Relaxed surfaces of SiTe4Cs4 (P-43m)

Miller indices refer to the conventional cell with roughly a = 7.5 Å. A slab's termination, or an adsorbate's site, needn't be the most stable one. Unless it was free, the lattice is the bulk crystal's, which may come from another functional.

A (100) slab (8 Cs, 2 Si and 8 Te atoms), relaxed in r2SCAN+rVV10:
18
Lattice="7.4523 0 0 0 7.4523 0 0 0 28.1543" pbc="T T F"
Cs 2.213 2.213 8.249
Cs 5.24 5.24 8.249
Te 6.006 1.446 8.846
Te 1.446 6.006 8.846
Si 0 0 10.339
Te 1.465 1.465 11.826
Te 5.987 5.987 11.826
Cs 5.296 2.156 12.502
Cs 2.156 5.296 12.502
Cs 2.156 2.156 15.652
Cs 5.296 5.296 15.652
Te 5.987 1.465 16.328
Te 1.465 5.987 16.328
Si 0 0 17.815
Te 1.446 1.446 19.309
Te 6.006 6.006 19.309
Cs 5.24 2.213 19.906
Cs 2.213 5.24 19.906

A (310) slab (20 Cs, 5 Si and 20 Te atoms), relaxed in r2SCAN+rVV10:
45
Lattice="7.4523 0 0 0 23.5662 0 0 0 31.2735" pbc="T T F"
Cs 4.948 20.082 8.253
Te 1.241 19.699 8.976
Cs 2.094 16.019 9.578
Te 5.878 16.895 9.979
Cs 5.217 13.14 10.66
Si 7.338 18.769 10.883
Te 1.443 12.659 11.435
Te 5.916 20.652 11.823
Cs 2.279 9.02 12.02
Cs 2.144 21.422 12.28
Te 6.057 9.883 12.413
Te 1.384 17.838 12.738
Cs 5.388 6.117 12.957
Si 0.03 11.755 13.335
Te 1.6 5.591 13.733
Cs 5.233 17.439 13.651
Te 6.007 13.601 14.282
Cs 2.409 1.994 14.407
Te 6.185 2.851 14.673
Cs 2.165 14.515 14.659
Cs 5.406 22.612 15.135
Te 1.549 10.869 15.188
Si 0.156 4.713 15.637
Cs 5.406 10.38 16.138
Te 1.549 22.124 16.086
Te 6.185 6.575 16.601
Cs 2.165 18.477 16.615
Cs 2.409 7.433 16.867
Te 6.007 19.392 16.992
Te 1.6 3.836 17.54
Cs 5.233 15.553 17.622
Si 0.03 21.237 17.939
Cs 5.388 3.31 18.317
Te 1.384 15.154 18.536
Te 6.057 23.11 18.861
Cs 2.144 11.571 18.993
Cs 2.279 0.406 19.253
Te 5.916 12.341 19.451
Te 1.443 20.334 19.838
Si 7.338 14.224 20.391
Cs 5.217 19.853 20.613
Te 5.878 16.098 21.294
Cs 2.094 16.974 21.696
Te 1.241 13.293 22.297
Cs 4.948 12.911 23.021

A (210) slab (16 Cs, 4 Si and 16 Te atoms), relaxed in r2SCAN+rVV10:
36
Lattice="7.4523 0 0 0 16.6638 0 0 0 32.1769" pbc="T T F"
Cs 4.981 14.16 8.244
Te 1.275 13.886 9.012
Cs 2.132 10.332 10.141
Te 5.913 11.257 10.412
Si 7.374 13.241 11.036
Cs 5.276 7.646 11.635
Te 5.953 15.242 11.694
Cs 2.184 16.064 12.026
Te 1.501 7.305 12.499
Te 1.42 12.588 13.005
Cs 2.362 3.826 13.631
Te 6.126 4.68 13.842
Cs 5.269 12.325 13.969
Si 0.072 6.677 14.497
Cs 5.424 0.96 14.724
Te 6.041 8.634 15.16
Cs 2.203 9.595 15.413
Te 1.575 0.591 15.7
Te 1.575 6.074 16.477
Cs 2.203 13.734 16.764
Te 6.041 14.696 17.017
Cs 5.424 5.706 17.453
Si 0.072 16.652 17.68
Cs 5.269 11.004 18.208
Te 6.126 1.986 18.335
Cs 2.362 2.84 18.546
Te 1.42 10.741 19.172
Te 1.501 16.025 19.678
Cs 2.184 7.265 20.151
Te 5.953 8.088 20.483
Cs 5.276 15.683 20.542
Si 7.374 10.088 21.141
Te 5.913 12.073 21.765
Cs 2.132 12.997 22.036
Te 1.275 9.444 23.165
Cs 4.981 9.17 23.933

A (110) slab (12 Cs, 3 Si and 12 Te atoms), relaxed in r2SCAN+rVV10:
27
Lattice="7.4523 0 0 0 10.5391 0 0 0 33.0314" pbc="T T F"
Cs 5.049 0 8.302
Te 1.343 0 9.137
Si 7.422 0 11.25
Te 5.991 2.095 11.259
Cs 2.221 2.99 11.327
Cs 2.221 7.549 11.327
Te 5.991 8.444 11.259
Te 1.457 0 13.337
Cs 5.371 5.27 13.412
Cs 5.304 0 14.314
Te 1.532 5.27 14.447
Cs 2.209 2.213 16.516
Te 6.037 3.198 16.516
Si 0.046 5.27 16.516
Te 6.037 7.341 16.516
Cs 2.209 8.327 16.516
Te 1.532 5.27 18.584
Cs 5.304 0 18.717
Cs 5.371 5.27 19.619
Te 1.457 0 19.694
Cs 2.221 2.99 21.705
Cs 2.221 7.549 21.705
Si 7.422 0 21.781
Te 5.991 2.095 21.773
Te 5.991 8.444 21.773
Te 1.343 0 23.894
Cs 5.049 0 24.729

A (411) slab (24 Cs, 6 Si and 24 Te atoms), relaxed in r2SCAN+rVV10 with the first 27 atoms held:
54
Lattice="10.5391 0 0 0 22.3569 0 0 0 30.2935" pbc="T T F"
Si 5.27 9.936 13.003
Te 0 13.438 13.321
Cs 3.056 15.625 13.284
Cs 7.483 15.625 13.284
Te 2.075 4.479 13.376
Te 8.464 4.479 13.376
Cs 5.27 2.161 13.46
Cs 0 1.367 13.74
Te 5.27 12.382 13.694
Si 0 4.968 14.759
Cs 2.213 10.657 15.04
Cs 8.326 10.657 15.04
Te 5.27 8.469 15.077
Te 3.195 21.868 15.133
Te 7.344 21.868 15.133
Cs 0 19.55 15.216
Te 0 7.413 15.451
Cs 5.27 18.755 15.497
Si 5.27 0 16.516
Te 0 3.501 16.834
Cs 3.056 5.689 16.797
Cs 7.483 5.689 16.797
Te 2.075 16.9 16.889
Te 8.464 16.9 16.889
Cs 5.27 14.582 16.973
Te 5.27 2.445 17.207
Cs 0 13.787 17.254
Cs 0 17.129 8.296
Te 2.06 14.49 9.848
Te 8.479 14.49 9.848
Cs 5.27 12.313 9.948
Cs 0 11.314 10.284
Si 0 14.939 11.253
Te 3.228 9.458 11.586
Te 7.312 9.458 11.586
Cs 0 7.224 11.747
Cs 5.27 6.294 12.044
Te 0 17.372 11.965
Si 0 17.428 18.269
Cs 2.155 0.722 18.496
Cs 8.384 0.722 18.496
Te 5.27 20.93 18.609
Te 3.175 12.019 18.661
Te 7.364 12.019 18.661
Cs 5.27 9.022 18.949
Te 0 19.856 18.982
Si 5.27 12.53 20.028
Cs 3.12 18.179 20.248
Cs 7.419 18.179 20.248
Te 0 16.021 20.376
Te 5.27 15.004 20.687
Cs 2.243 13.369 21.987
Cs 8.296 13.369 21.987
Te 5.27 11.118 22.096

A (431) slab (28 Cs, 7 Si and 28 Te atoms), relaxed in r2SCAN+rVV10 with the first 37 atoms held:
63
Lattice="12.9078 0 0 -4.3026 21.939 0 0 0 31.0824" pbc="T T F"
Te -0.847 14.983 12.467
Cs 5.55 1.823 12.575
Te 7.758 5.089 12.777
Si 0 12.657 13.042
Te 2.541 12.657 13.042
Cs 9.165 12.657 13.042
Te 7.758 9.076 13.928
Cs 1.248 9.231 13.89
Te 3.456 17.899 13.882
Cs -3.055 17.855 14.036
Cs 5.55 21.011 14.123
Te -0.847 21.122 14.239
Cs 4.862 6.75 14.504
Si 8.605 6.75 14.504
Te 11.146 6.75 14.504
Te -0.847 11.993 15.344
Te 3.456 3.169 15.39
Cs 9.853 3.325 15.351
Cs 5.55 11.948 15.498
Cs 1.248 15.104 15.585
Te 7.758 15.215 15.7
Cs 0.56 0.844 15.965
Si 4.303 0.844 15.965
Te 6.844 0.844 15.965
Te 7.758 6.086 16.805
Cs 1.248 19.357 16.813
Te 7.758 19.202 16.851
Cs 1.248 6.042 16.959
Cs 9.853 9.197 17.046
Te 3.456 9.308 17.162
Te -1.762 16.876 17.427
Cs 4.862 16.876 17.427
Si 8.605 16.876 17.427
Te 3.456 0.179 18.267
Te 3.456 13.295 18.313
Cs 9.853 13.451 18.274
Cs 5.55 3.291 18.508
Cs 5.58 19.616 8.272
Cs 1.362 13.834 9.705
Te 3.482 16.977 9.805
Te 3.468 20.913 10.999
Cs 9.948 7.876 11.165
Te -0.793 11.055 11.262
Si 4.312 18.599 11.571
Te 6.844 18.574 11.566
Cs 0.531 18.566 11.655
Cs 5.462 15.162 12.488
Te 12.139 3.405 18.649
Cs 0.6 10.904 18.847
Si 4.344 10.995 18.886
Te 6.885 10.964 18.884
Cs 5.514 7.559 19.664
Te 7.808 16.29 19.747
Te -0.769 7.443 19.766
Cs -2.951 19.377 19.835
Te 2.656 5.126 20.332
Cs 9.325 5.144 20.254
Si 0.096 5.114 20.355
Cs 1.427 1.755 21.139
Te 3.551 10.408 21.205
Cs 5.695 13.565 21.302
Te -0.709 4.488 22.637
Cs 1.421 7.678 22.787
